Relaxed structures from a DFT study of N on O's site next to Si on Hf's site in HfO2 (Pca21)

They can include metastable forms and reference structures, such as a clean host or a free molecule. Learned potentials proposed many of the starting structures, and made any amorphous part.

A periodic cell (Hf47NO95Si, charge -1), relaxed in DD-r2SCAN (21.2% exact exchange):
144
Lattice="-5.2256 -10.0338 5.043 -5.2256 5.0169 -10.086 5.2256 -5.0169 -10.086" pbc="T T T"
Si -0.594 -1.627 -17.84
O -1.436 -4.85 -16.368
O -0.745 -2.099 -16.218
O -1.507 0.344 -16.178
Hf -2.462 -6.242 -15.094
Hf 0.127 -3.807 -15.144
Hf -2.456 -1.131 -15.125
Hf -5.067 -8.971 -14.982
O -3.81 -5.193 -13.856
O -1.201 -4.835 -13.867
O -3.809 -0.179 -13.862
O -1.191 0.162 -13.793
O 0.69 -2.84 -13.363
O -1.843 -2.223 -13.443
O -4.496 -7.832 -13.293
O -1.887 -7.188 -13.316
O -4.504 -2.841 -13.323
Hf -2.773 -8.886 -12.563
Hf -5.383 -6.198 -12.576
Hf -0.166 -6.187 -12.605
Hf -2.764 -3.846 -12.612
Hf 2.434 -3.846 -12.612
Hf -0.157 -1.169 -12.574
Hf -2.772 1.177 -12.582
O 1.215 -5.203 -11.355
O -3.936 -10.183 -11.323
O -1.342 -9.827 -11.34
O -4.009 -5.184 -11.345
O -1.399 -4.825 -11.345
O 3.81 -4.813 -11.306
O -4.026 -0.191 -11.334
O -1.418 0.176 -11.312
O -3.329 -7.825 -10.775
O -0.697 -7.17 -10.778
O -5.918 -7.148 -10.775
O -3.314 -2.829 -10.819
O 1.878 -2.842 -10.827
O -5.936 -2.173 -10.805
O -0.729 -2.174 -10.796
O -3.325 2.151 -10.778
Hf -2.482 -11.155 -10.116
Hf -5.056 -8.912 -10.116
Hf 0.167 -8.87 -10.077
Hf -2.445 -6.183 -10.075
Hf 2.803 -6.178 -10.088
Hf -5.06 -3.849 -10.084
Hf 0.174 -3.848 -10.072
Hf -5.089 1.176 -10.103
Hf -2.458 -1.154 -10.046
O -3.841 -10.236 -8.801
O -1.241 -9.843 -8.817
O -3.826 -5.192 -8.822
O 1.415 -5.23 -8.829
O -6.433 -4.825 -8.82
O -1.208 -4.82 -8.814
O -3.824 -0.08 -8.801
O -6.431 0.143 -8.819
O -1.191 0.184 -8.806
N 4.192 -5.187 -8.622
O 3.271 -7.402 -8.369
O -1.94 -12.195 -8.271
O -4.525 -7.877 -8.264
O 0.674 -7.905 -8.252
O -7.147 -7.176 -8.267
O -1.922 -7.163 -8.253
O 0.713 -2.868 -8.284
O -4.504 -2.819 -8.31
O -7.148 -2.181 -8.269
O -1.917 -2.156 -8.267
O -4.639 2.373 -8.313
Hf -2.791 -8.865 -7.556
Hf -5.39 -6.198 -7.566
Hf -0.168 -6.199 -7.56
Hf -2.776 -3.85 -7.559
Hf -0.15 -1.19 -7.56
Hf -0.215 -11.256 -7.536
Hf 2.365 -8.986 -7.521
Hf -8.038 -3.857 -7.536
Hf 2.516 -3.919 -7.54
Hf -5.409 -1.186 -7.545
Hf -2.788 1.226 -7.521
O 1.17 -10.252 -6.275
O -4.017 -10.22 -6.287
O -1.411 -9.853 -6.287
O -9.263 -5.241 -6.311
O -4.006 -5.209 -6.302
O 1.204 -5.216 -6.304
O -6.623 -4.826 -6.299
O -1.396 -4.817 -6.298
O -4.068 -0.15 -6.299
O -1.44 0.202 -6.308
O 1.908 -7.876 -5.764
O -5.91 -7.197 -5.77
O -8.56 -2.85 -5.786
O -3.323 -2.835 -5.783
O 1.868 -2.807 -5.779
O -5.927 -2.177 -5.753
O -0.711 -12.24 -5.741
O -3.299 -7.875 -5.737
O -0.691 -7.175 -5.747
O -0.717 -2.145 -5.75
O -3.354 2.167 -5.738
Hf -2.42 -11.236 -5.033
Hf -5.053 -8.869 -5.029
Hf 0.164 -8.865 -5.023
Hf -7.657 -6.179 -5.037
Hf -2.432 -6.186 -5.036
Hf -5.047 -3.86 -5.029
Hf 0.176 -3.825 -5.047
Hf -2.469 -1.159 -5.046
O -8.806 -5.008 -3.902
O -3.805 -10.243 -3.772
O -1.203 -9.867 -3.764
O -3.767 -5.194 -3.771
O -6.321 -4.871 -3.768
O -1.185 -4.825 -3.775
O -3.851 -0.164 -3.806
O -1.233 0.202 -3.777
O -1.873 -12.277 -3.266
O -1.926 -2.151 -3.266
O -4.513 -7.875 -3.242
O -7.141 -7.18 -3.229
O -1.896 -7.19 -3.236
O 0.705 -2.851 -3.237
O -4.503 -2.843 -3.238
Hf -2.78 -8.874 -2.52
Hf -5.358 -6.191 -2.504
Hf -0.165 -6.187 -2.517
Hf -2.764 -3.828 -2.502
Hf -0.172 -1.164 -2.532
O -4.033 -10.205 -1.265
O -1.414 -9.837 -1.254
O -3.99 -5.219 -1.251
O -1.396 -4.841 -1.253
O -0.744 -2.218 -0.809
O -3.33 -7.868 -0.723
O -5.961 -7.189 -0.724
O -3.329 -2.867 -0.707
Hf -2.445 -11.207 0.008
Hf -5.073 -8.857 0
Hf -2.444 -6.205 0.007
O -3.838 -10.227 1.253
O -3.86 -5.258 1.268
O -4.542 -7.884 1.789

A periodic cell (Hf47NO95Si, charge +3), relaxed in r2SCAN:
144
Lattice="-5.2462 -10.0603 5.0588 -5.2462 5.0301 -10.1176 5.2462 -5.0301 -10.1176" pbc="T T T"
Hf -0.104 -1.09 -17.835
O -1.369 -0.1 -16.411
O -1.261 -4.784 -16.348
O -3.19 -2.854 -15.875
Hf -2.483 -6.246 -15.156
Si 0.076 -4.653 -15.18
Hf -2.586 -1.126 -15.063
N 0.514 -2.902 -15.042
O -1.084 -4.925 -13.978
O -3.788 -5.195 -13.896
O -3.874 -0.163 -13.863
O -1.246 0.217 -13.898
O 0.763 -2.773 -13.608
O -4.527 -7.894 -13.382
O -4.507 -2.816 -13.386
O -1.856 -2.19 -13.41
O -1.934 -7.194 -13.325
Hf -5.423 -6.22 -12.655
Hf 2.483 -3.868 -12.698
Hf -2.787 -8.887 -12.642
Hf -0.156 -6.278 -12.58
Hf -2.785 -3.83 -12.627
Hf -0.186 -1.101 -12.637
Hf -2.812 1.223 -12.599
O -4.02 -10.302 -11.383
O -1.372 -9.829 -11.373
O -4.04 -5.241 -11.384
O 1.238 -5.207 -11.418
O -1.407 -4.85 -11.418
O 3.835 -4.817 -11.391
O -1.412 0.189 -11.379
O -4.045 -0.189 -11.341
O 1.878 -2.812 -10.974
O -5.986 -7.281 -10.882
O -3.336 -2.861 -10.858
O -0.716 -2.185 -10.881
O -3.32 -7.919 -10.82
O -0.688 -7.187 -10.772
O -5.965 -2.18 -10.814
O -3.331 2.163 -10.783
Hf -2.391 -11.126 -10.067
Hf -5.062 -8.9 -10.102
Hf 0.209 -8.886 -10.097
Hf -2.461 -6.205 -10.117
Hf 2.798 -6.198 -10.116
Hf -5.084 -3.884 -10.13
Hf 0.178 -3.854 -10.132
Hf -2.46 -1.175 -10.112
Hf -5.093 1.177 -10.083
O -3.842 -5.231 -8.86
O 1.425 -5.218 -8.853
O -6.472 -4.843 -8.866
O -1.212 -4.833 -8.873
O 4.034 -4.794 -8.862
O -3.839 -10.229 -8.833
O -1.2 -9.845 -8.837
O -3.833 -0.196 -8.806
O -6.463 0.179 -8.815
O -1.234 0.204 -8.848
O -1.893 -12.209 -8.28
O -4.552 -7.888 -8.31
O 0.756 -7.888 -8.272
O -7.183 -7.176 -8.282
O -1.918 -7.181 -8.28
O 3.39 -7.192 -8.275
O -4.533 -2.881 -8.323
O 0.737 -2.865 -8.325
O -7.17 -2.167 -8.269
O -1.907 -2.178 -8.316
O -4.554 2.159 -8.213
Hf -0.145 -11.226 -7.571
Hf -2.789 -8.857 -7.554
Hf 2.492 -8.87 -7.572
Hf -5.409 -6.193 -7.59
Hf -0.167 -6.2 -7.593
Hf -8.044 -3.885 -7.61
Hf -2.78 -3.877 -7.6
Hf 2.458 -3.867 -7.563
Hf -5.417 -1.226 -7.629
Hf -0.165 -1.172 -7.609
Hf -2.803 1.169 -7.58
O -4.042 -10.226 -6.314
O 1.276 -10.244 -6.309
O -1.391 -9.859 -6.318
O -9.262 -5.226 -6.335
O -4.017 -5.231 -6.327
O 1.195 -5.219 -6.301
O -6.634 -4.814 -6.329
O -1.401 -4.834 -6.32
O -4.09 -0.195 -6.264
O -1.447 0.181 -6.322
O -0.687 -12.204 -5.763
O -3.319 -7.888 -5.752
O -5.951 -7.191 -5.769
O -0.662 -7.197 -5.763
O -8.558 -2.878 -5.782
O -3.326 -2.868 -5.786
O 1.939 -2.91 -5.751
O -0.686 -2.165 -5.78
O -5.919 -2.127 -5.731
O -3.413 2.195 -5.557
Hf 0.173 -13.893 -5.093
Hf -2.457 -11.229 -5.073
Hf -7.678 -6.194 -5.072
Hf -2.441 -6.203 -5.052
Hf -5.067 -3.877 -5.062
Hf -2.417 -1.223 -5.06
Hf -5.077 -8.872 -5.038
Hf 0.194 -8.886 -5.046
Hf 0.143 -3.853 -5.047
O -3.948 -0.218 -3.887
O -3.835 -10.253 -3.796
O -1.187 -9.867 -3.798
O -9.096 -5.22 -3.819
O -3.846 -5.24 -3.797
O -6.475 -4.846 -3.794
O -1.228 -4.834 -3.773
O -1.246 0.193 -3.797
O -1.931 -12.243 -3.267
O -4.557 -7.901 -3.222
O -7.2 -7.198 -3.221
O -1.92 -7.201 -3.227
O -4.55 -2.903 -3.225
O 0.683 -2.856 -3.221
O -1.94 -2.156 -3.232
Hf -2.795 -8.893 -2.523
Hf -5.424 -6.205 -2.527
Hf -0.196 -6.205 -2.488
Hf -2.794 -3.88 -2.526
Hf -0.169 -1.166 -2.52
O -4.045 -10.266 -1.265
O -1.416 -9.899 -1.266
O -4.027 -5.241 -1.253
O -1.414 -4.827 -1.229
O -3.348 -7.899 -0.703
O -6.04 -7.228 -0.733
O -3.318 -2.85 -0.715
O -0.681 -2.139 -0.673
Hf -2.469 -11.245 -0.001
Hf -5.085 -8.89 -0.005
Hf -2.469 -6.212 0.013
O -3.865 -10.266 1.251
O -3.829 -5.217 1.281
O -4.546 -7.898 1.812

A periodic cell (Hf47NO95Si, charge +1), relaxed in r2SCAN:
144
Lattice="-5.2462 -10.0603 5.0588 -5.2462 5.0301 -10.1176 5.2462 -5.0301 -10.1176" pbc="T T T"
Hf -0.204 -1.085 -17.74
O -1.208 0.376 -16.576
O -1.403 -4.855 -16.422
O -0.88 -2.273 -15.965
N -2.414 -2.253 -15.834
Hf -2.456 -6.188 -15.154
Hf 0.178 -3.934 -15.172
Si -2.428 -1.222 -14.45
O -1.253 -0.05 -14.059
O -3.736 -0.319 -13.971
O -3.881 -5.265 -13.879
O -1.245 -4.819 -13.878
O -4.49 -2.866 -13.389
O 0.673 -2.876 -13.379
O -4.536 -7.915 -13.347
O -1.925 -7.194 -13.347
O -1.96 -2.133 -13.142
Hf 2.457 -3.86 -12.679
Hf -2.776 -8.901 -12.63
Hf -5.431 -6.266 -12.601
Hf -0.168 -6.223 -12.626
Hf -2.824 -3.951 -12.588
Hf -0.078 -1.192 -12.574
Hf -2.813 1.228 -12.598
O -3.977 -10.317 -11.371
O -1.384 -9.852 -11.35
O -4.026 -5.233 -11.359
O 1.228 -5.216 -11.412
O -1.403 -4.855 -11.352
O 3.861 -4.814 -11.437
O -4.04 -0.177 -11.404
O -1.381 0.207 -11.441
O 1.928 -2.86 -10.883
O -3.325 -7.911 -10.824
O -0.684 -7.197 -10.798
O -5.905 -7.146 -10.75
O -3.34 -2.876 -10.804
O -5.955 -2.177 -10.82
O -0.673 -2.155 -10.787
O -3.317 2.171 -10.826
Hf -5.067 -8.923 -10.159
Hf 2.806 -6.177 -10.171
Hf -2.44 -11.236 -10.106
Hf 0.2 -8.882 -10.074
Hf -2.444 -6.224 -10.083
Hf -5.09 -3.872 -10.09
Hf 0.189 -3.868 -10.097
Hf -2.45 -1.173 -10.136
Hf -5.093 1.193 -10.099
O 1.424 -5.233 -8.888
O 4.023 -4.837 -8.939
O -3.846 -0.195 -8.87
O -1.229 0.209 -8.886
O -3.835 -10.261 -8.834
O -1.192 -9.864 -8.815
O -3.843 -5.246 -8.834
O -6.47 -4.842 -8.823
O -1.217 -4.824 -8.835
O -6.46 0.209 -8.826
O 3.406 -7.198 -8.438
O 0.73 -2.82 -8.356
O -1.903 -12.214 -8.277
O -4.59 -7.95 -8.261
O -7.161 -7.217 -8.288
O -1.922 -7.207 -8.286
O -4.559 -2.884 -8.281
O -7.161 -2.169 -8.296
O -1.94 -2.155 -8.306
O -4.533 2.191 -8.306
O 0.773 -7.864 -8.245
Hf -2.792 -8.887 -7.578
Hf 2.549 -8.796 -7.581
Hf -5.404 -6.212 -7.576
Hf -0.146 -6.177 -7.581
Hf -8.044 -3.857 -7.589
Hf -2.796 -3.861 -7.581
Hf -5.417 -1.191 -7.587
Hf -0.175 -1.168 -7.622
Hf -2.813 1.188 -7.603
Hf -0.144 -11.2 -7.542
Hf 2.456 -3.906 -7.526
O 1.066 -5.037 -6.431
O -4.017 -10.247 -6.287
O 1.229 -9.997 -6.26
O -1.442 -9.88 -6.279
O -9.269 -5.212 -6.321
O -4.051 -5.228 -6.304
O -1.472 -4.866 -6.299
O -6.664 -4.819 -6.303
O -4.024 -0.209 -6.339
O -1.417 0.204 -6.342
O -3.295 -7.885 -5.765
O -5.948 -7.183 -5.753
O -0.571 -7.204 -5.75
O -3.331 -2.865 -5.77
O -8.593 -2.792 -5.812
O -0.707 -2.179 -5.816
O -3.401 2.174 -5.751
O -0.672 -12.178 -5.728
O 1.942 -2.847 -5.737
O -5.946 -2.155 -5.742
Hf 0.177 -13.905 -5.071
Hf -5.071 -3.853 -5.051
Hf 0.154 -3.841 -5.088
Hf -2.446 -1.176 -5.09
Hf -2.479 -11.275 -5.017
Hf -5.071 -8.865 -5.05
Hf -7.691 -6.185 -5.042
Hf -2.443 -6.203 -5.037
Hf 0.035 -8.938 -4.946
O -3.847 -10.233 -3.782
O -9.087 -5.205 -3.796
O -3.803 -5.223 -3.773
O -1.155 -4.873 -3.772
O -6.453 -4.834 -3.776
O -3.858 -0.216 -3.817
O -1.229 0.186 -3.822
O -1.251 -9.899 -3.743
O -1.883 -7.249 -3.254
O -1.905 -2.181 -3.279
O -1.926 -12.239 -3.206
O -4.54 -7.875 -3.237
O -7.165 -7.182 -3.228
O -4.543 -2.876 -3.22
O 0.711 -2.911 -3.239
Hf -0.163 -1.173 -2.553
Hf -2.819 -8.895 -2.496
Hf -5.412 -6.191 -2.508
Hf -0.182 -6.237 -2.494
Hf -2.776 -3.85 -2.512
O -4.046 -10.253 -1.258
O -1.411 -9.856 -1.243
O -4.031 -5.229 -1.226
O -1.417 -4.855 -1.243
O -0.69 -2.171 -0.783
O -3.337 -7.885 -0.7
O -5.974 -7.209 -0.718
O -3.319 -2.862 -0.721
Hf -2.449 -11.229 0.009
Hf -5.088 -8.886 0
Hf -2.469 -6.197 0.03
O -3.847 -10.258 1.271
O -3.804 -5.2 1.327
O -4.553 -7.873 1.818

A periodic cell (Hf47NO95Si, charge -1), relaxed in r2SCAN:
144
Lattice="-5.2462 -10.0603 5.0588 -5.2462 5.0301 -10.1176 5.2462 -5.0301 -10.1176" pbc="T T T"
Si -0.595 -1.631 -17.893
O -1.447 -4.862 -16.418
O -0.745 -2.108 -16.261
O -1.514 0.344 -16.23
Hf 0.128 -3.816 -15.196
Hf -2.467 -1.135 -15.173
Hf -2.472 -6.259 -15.145
Hf -5.09 -8.996 -15.03
O -3.821 -5.209 -13.898
O -1.201 -4.844 -13.909
O -3.82 -0.181 -13.903
O -1.191 0.165 -13.836
O -1.857 -2.226 -13.479
O -1.897 -7.206 -13.358
O -4.525 -2.849 -13.363
O 0.69 -2.846 -13.405
O -4.516 -7.854 -13.332
Hf -2.776 -3.857 -12.653
Hf 2.442 -3.856 -12.655
Hf -2.782 -8.908 -12.604
Hf -5.405 -6.215 -12.617
Hf -0.167 -6.202 -12.647
Hf -0.158 -1.173 -12.615
Hf -2.784 1.18 -12.624
O -3.957 -10.212 -11.362
O -1.351 -9.85 -11.374
O -4.03 -5.2 -11.379
O 1.215 -5.219 -11.388
O -1.409 -4.835 -11.379
O -4.047 -0.195 -11.368
O 3.821 -4.821 -11.34
O -1.428 0.178 -11.347
O -3.324 -2.837 -10.851
O 1.887 -2.849 -10.861
O -3.34 -7.846 -10.808
O -5.939 -7.169 -10.809
O -0.698 -7.19 -10.812
O -5.958 -2.18 -10.839
O -0.729 -2.179 -10.829
O -3.337 2.158 -10.814
Hf -2.492 -11.183 -10.152
Hf -5.075 -8.936 -10.151
Hf 0.168 -8.893 -10.111
Hf -2.454 -6.199 -10.109
Hf 2.815 -6.193 -10.122
Hf -5.08 -3.86 -10.118
Hf 0.175 -3.857 -10.106
Hf -2.468 -1.158 -10.08
Hf -5.108 1.178 -10.137
O 1.425 -5.246 -8.855
O -3.852 -10.264 -8.829
O -1.242 -9.868 -8.844
O -3.836 -5.208 -8.847
O -6.453 -4.836 -8.845
O -1.207 -4.831 -8.84
O -3.835 -0.082 -8.827
O -6.452 0.145 -8.845
O -1.19 0.186 -8.832
N 4.213 -5.198 -8.651
O 3.28 -7.418 -8.391
O -1.95 -12.227 -8.297
O -4.544 -7.897 -8.29
O 0.675 -7.925 -8.278
O -7.176 -7.197 -8.293
O -1.931 -7.182 -8.278
O 0.715 -2.875 -8.309
O -4.524 -2.827 -8.335
O -7.178 -2.187 -8.294
O -1.926 -2.162 -8.292
O -4.656 2.377 -8.34
Hf -0.218 -11.286 -7.562
Hf -2.803 -8.888 -7.583
Hf -5.412 -6.215 -7.591
Hf -0.169 -6.216 -7.586
Hf -8.071 -3.866 -7.56
Hf -2.787 -3.861 -7.585
Hf 2.527 -3.931 -7.568
Hf -5.43 -1.19 -7.571
Hf -0.15 -1.194 -7.587
Hf 2.372 -9.012 -7.546
Hf -2.799 1.229 -7.546
O 1.169 -10.279 -6.293
O -4.037 -10.248 -6.307
O -1.422 -9.876 -6.304
O -9.305 -5.256 -6.328
O -4.026 -5.224 -6.32
O 1.205 -5.231 -6.322
O -6.654 -4.837 -6.316
O -1.406 -4.828 -6.316
O -4.089 -0.152 -6.317
O -1.45 0.204 -6.326
O -0.711 -12.272 -5.757
O -3.31 -7.895 -5.756
O 1.916 -7.896 -5.781
O -5.931 -7.216 -5.787
O -0.692 -7.194 -5.764
O -8.591 -2.857 -5.803
O -3.334 -2.843 -5.8
O 1.879 -2.815 -5.796
O -5.948 -2.183 -5.771
O -0.718 -2.151 -5.768
O -3.365 2.175 -5.756
Hf -2.428 -11.266 -5.052
Hf -7.688 -6.197 -5.056
Hf -2.441 -6.202 -5.054
Hf 0.178 -3.834 -5.066
Hf -2.478 -1.162 -5.064
Hf -5.073 -8.892 -5.048
Hf 0.165 -8.888 -5.04
Hf -5.067 -3.87 -5.048
O -8.838 -5.022 -3.913
O -3.814 -10.272 -3.782
O -1.204 -9.892 -3.774
O -3.778 -5.209 -3.781
O -6.342 -4.881 -3.778
O -1.185 -4.836 -3.785
O -3.862 -0.167 -3.816
O -1.233 0.204 -3.786
O -1.882 -12.312 -3.277
O -4.532 -7.895 -3.252
O -1.935 -2.156 -3.276
O -7.171 -7.198 -3.239
O -1.906 -7.21 -3.245
O 0.706 -2.857 -3.248
O -4.524 -2.85 -3.248
Hf -2.791 -8.898 -2.53
Hf -5.378 -6.208 -2.514
Hf -0.167 -6.204 -2.528
Hf -2.776 -3.837 -2.512
Hf -0.172 -1.167 -2.542
O -4.054 -10.233 -1.267
O -1.425 -9.861 -1.256
O -4.01 -5.234 -1.253
O -1.406 -4.853 -1.255
O -0.744 -2.223 -0.81
O -3.341 -7.889 -0.724
O -5.982 -7.208 -0.726
O -3.339 -2.874 -0.708
Hf -2.454 -11.237 0.006
Hf -5.093 -8.879 -0.002
Hf -2.452 -6.222 0.005
O -3.848 -10.256 1.259
O -3.872 -5.275 1.274
O -4.563 -7.905 1.797
